Relaxed surfaces of AlSO4F (P-1)

Miller indices refer to the conventional cell with roughly a = 4.9 Å, b = 4.9 Å, c = 6.9 Å, alpha = 109.7°, beta = 108.4°, gamma = 92.6°. A slab's termination, or an adsorbate's site, needn't be the most stable one. Unless it was free, the lattice is the bulk crystal's, which may come from another functional.

A (010) slab (6 Al, 6 F, 24 O and 6 S atoms), relaxed in r2SCAN+rVV10:
42
Lattice="4.9844 0 0 2.0096 6.5149 0 0 0 28.9282" pbc="T T F"
O 2.728 6.468 6.723
S 2.919 6.221 8.098
O 4.282 5.702 8.4
O 1.953 5.226 8.667
O 0.76 0.98 8.92
F 5.258 3.396 9.346
Al 5.447 5.171 9.717
Al 4.622 1.862 9.98
F 3.632 0.406 10.233
O 3.104 2.838 10.478
O 4.038 5.023 11.007
O 1.653 4.635 11.202
S 2.985 4.046 11.343
O 5.499 1.886 11.56
O 3.136 3.61 12.742
S 5.338 1.41 12.944
O 4.094 0.63 13.038
O 1.497 0.553 13.251
O 5.327 2.558 13.863
F 4.86 5.11 14.094
Al 2.898 0.362 14.464
Al 3.903 3.62 14.464
F 2.946 2.13 14.834
O 2.479 4.681 15.066
O 4.299 0.171 15.677
O 1.703 0.094 15.89
S 2.468 5.829 15.984
O 4.67 3.629 16.186
O 2.307 5.353 17.368
S 4.821 3.193 17.586
O 1.168 2.604 17.726
O 3.768 2.216 17.921
O 4.702 4.401 18.451
F 2.165 0.319 18.696
Al 3.184 5.377 18.948
Al 2.359 2.069 19.211
F 2.548 3.844 19.582
O 2.061 6.26 20.008
O 0.869 2.013 20.261
O 3.523 1.538 20.528
S 4.887 1.018 20.83
O 5.078 0.772 22.205

A (100) slab (10 Al, 10 F, 40 O and 10 S atoms), relaxed in r2SCAN+rVV10 with the first 26 atoms held:
70
Lattice="4.9623 0 0 -2.1571 6.4675 0 0 0 38.7097" pbc="T T F"
F 1.763 1.226 14.973
O -0.595 5.253 15.733
O 3.213 3.143 15.832
O 3.813 0.177 16.246
O 0.615 3.211 16.215
S -0.655 3.936 16.39
S 3.549 0.349 17.676
O -0.918 4.108 17.821
O 2.279 1.075 17.852
O -0.318 1.142 18.234
O 1.332 5.499 18.334
F 1.131 3.06 19.094
Al 1.176 1.278 19.355
Al 0.097 4.511 19.355
F -0.937 5.963 19.615
O -1.138 3.524 20.376
O 2.67 1.413 20.475
O 0.072 1.481 20.858
O 1.112 4.915 20.889
S 3.764 2.206 21.033
S 0.849 5.087 22.319
O 3.501 2.378 22.464
O -0.421 5.812 22.495
O 1.944 5.88 22.877
O 0.789 3.769 22.977
F 0.588 1.33 23.737
O -0.15 3.553 6.876
S -0.428 3.708 8.248
O 3.267 4.456 8.509
O -0.562 2.358 8.937
O 0.627 4.456 8.991
F 4.253 0 9.708
Al 2.169 4.649 9.94
Al 3.458 1.514 10.186
F 2.282 2.85 10.303
O 2.103 0.483 10.956
O -1.291 4.895 11.17
O 1.111 4.89 11.517
O -0.53 1.88 11.657
S -0.145 5.645 11.672
S 4.116 2.076 13.082
O -0.355 5.9 13.112
O 2.83 2.782 13.206
O 0.223 2.902 13.634
O 4.067 0.766 13.744
F 1.677 4.79 14.445
Al 1.728 3.011 14.723
Al 0.63 6.235 14.693
Al -0.436 2.788 24.017
Al -1.533 6.012 23.987
F 3.48 4.232 24.265
O 3.247 1.789 24.965
O -0.029 6.121 25.076
O 2.327 6.241 25.504
S 3.197 0.479 25.628
O 0.55 3.123 25.598
S 0.339 3.378 27.038
O 2.882 0.675 27.053
O -0.917 4.133 27.193
O 1.485 4.128 27.54
O 0.249 2.073 27.753
F 2.875 6.173 28.407
Al 3.856 1.042 28.524
Al 2.988 4.374 28.769
F 3.061 2.555 29.002
O -0.433 4.567 29.719
O 2.913 0.198 29.773
O 1.89 4.567 30.201
S 0.622 5.315 30.461
O 0.345 5.47 31.834

A (010) slab (10 Al, 10 F, 40 O and 10 S atoms), relaxed in r2SCAN+rVV10 with the first 26 atoms held:
70
Lattice="4.9844 0 0 2.0096 6.5149 0 0 0 38.1058" pbc="T T F"
F 3.047 2.1 14.915
O 2.453 4.634 15.087
O 1.47 0.231 15.683
O 6.086 6.45 15.869
S 2.403 5.79 15.998
O 4.737 3.722 16.138
O 2.528 5.327 17.379
S 4.862 3.259 17.519
O 1.179 2.6 17.648
O 3.786 2.303 17.834
O 4.812 4.415 18.43
F 2.209 0.434 18.602
Al 2.357 2.172 19.053
Al 3.362 5.43 19.053
F 2.506 3.91 19.503
O 6.897 6.444 19.676
O 0.929 2.041 20.272
O 3.536 1.745 20.458
S 4.837 1.085 20.587
O 4.196 5.532 20.726
O 4.962 0.622 21.968
S 4.321 5.069 22.108
O 5.623 4.409 22.236
O 3.245 4.113 22.423
O 4.271 6.225 23.019
F 1.668 2.244 23.191
O 2.595 6.388 6.745
S 2.787 6.184 8.127
O 4.161 5.702 8.445
O 1.836 5.19 8.723
O 0.6 0.963 8.911
F 5.119 3.372 9.364
Al 5.32 5.138 9.759
Al 4.477 1.832 9.993
F 3.517 0.363 10.302
O 2.962 2.806 10.479
O 3.9 4.988 11.028
O 1.523 4.581 11.256
S 2.86 3.999 11.366
O 5.34 1.893 11.562
O 3.054 3.541 12.756
S 5.425 1.441 12.956
O 1.74 0.785 13.087
O 4.34 0.49 13.248
O 5.353 2.609 13.847
F 4.764 5.137 14.014
Al 3.888 3.625 14.442
Al 2.908 0.356 14.477
Al 1.807 3.988 23.628
Al 0.827 0.719 23.664
F 1.96 5.722 24.091
O 4.346 1.735 24.259
O 5.359 3.854 24.858
O 2.975 3.559 25.019
S 4.274 2.903 25.15
O 1.661 0.804 25.35
O 4.359 2.451 26.544
S 1.854 0.345 26.74
O 5.202 6.278 26.849
O 2.824 5.871 27.078
O 1.753 1.538 27.627
F 6.182 3.981 27.804
Al 5.222 2.512 28.112
Al 6.389 5.721 28.347
F 4.58 0.972 28.742
O 4.115 3.381 29.195
O 4.889 5.669 29.383
O 2.564 5.157 29.66
S 3.938 4.675 29.979
O 4.13 4.471 31.361
